Relaxed structures: Fm-3m Au(110) on Im-3m Fe(110)

1 cell of Au(110) on 2 of Fe(110), with [1-10] along [001]; the film is strained by −1.8% and −1.8% in the plane and +2.9% along its normal. The learned potential PET-MAD placed the film on the substrate, for up to three pairs of terminations. DFT then relaxed up to 6 Å on each side of the interface, with the rest of the substrate held and the rest of the film rigid, and the same atoms of each slab alone.

The interface (Au8Fe12), relaxed in r2SCAN+rVV10:
20
Lattice="1.6483 2.3311 0 -3.2966 2.3311 0 0 0 35.84" pbc="T T F"
Fe -1.648 1.166 6.608
Fe 0.824 1.165 6.608
Fe 0 0 8.627
Fe -0.824 2.331 8.627
Fe -1.648 1.166 10.645
Fe 0.824 1.166 10.645
Fe -0.824 2.331 12.659
Fe -1.648 4.661 12.672
Fe -2.471 3.496 14.709
Fe 0.001 3.495 14.67
Fe -0.821 2.33 16.629
Fe -1.647 4.66 16.824
Au -1.644 1.163 18.783
Au -2.467 3.496 20.24
Au -1.64 1.167 21.735
Au -2.461 3.501 23.233
Au -1.635 1.172 24.721
Au -2.457 3.506 26.196
Au -1.631 1.171 27.786
Au -2.454 3.501 29.131

The strained slab of Fm-3m Au(110) alone (Au8), relaxed in r2SCAN+rVV10:
8
Lattice="1.6483 2.3311 0 -3.2966 2.3311 0 0 0 24" pbc="T T F"
Au -1.633 1.178 6.916
Au -2.457 3.509 8.236
Au -1.634 1.178 9.787
Au -2.458 3.51 11.246
Au -1.634 1.179 12.761
Au -2.455 3.513 14.235
Au -1.63 1.178 15.825
Au -2.453 3.508 17.171
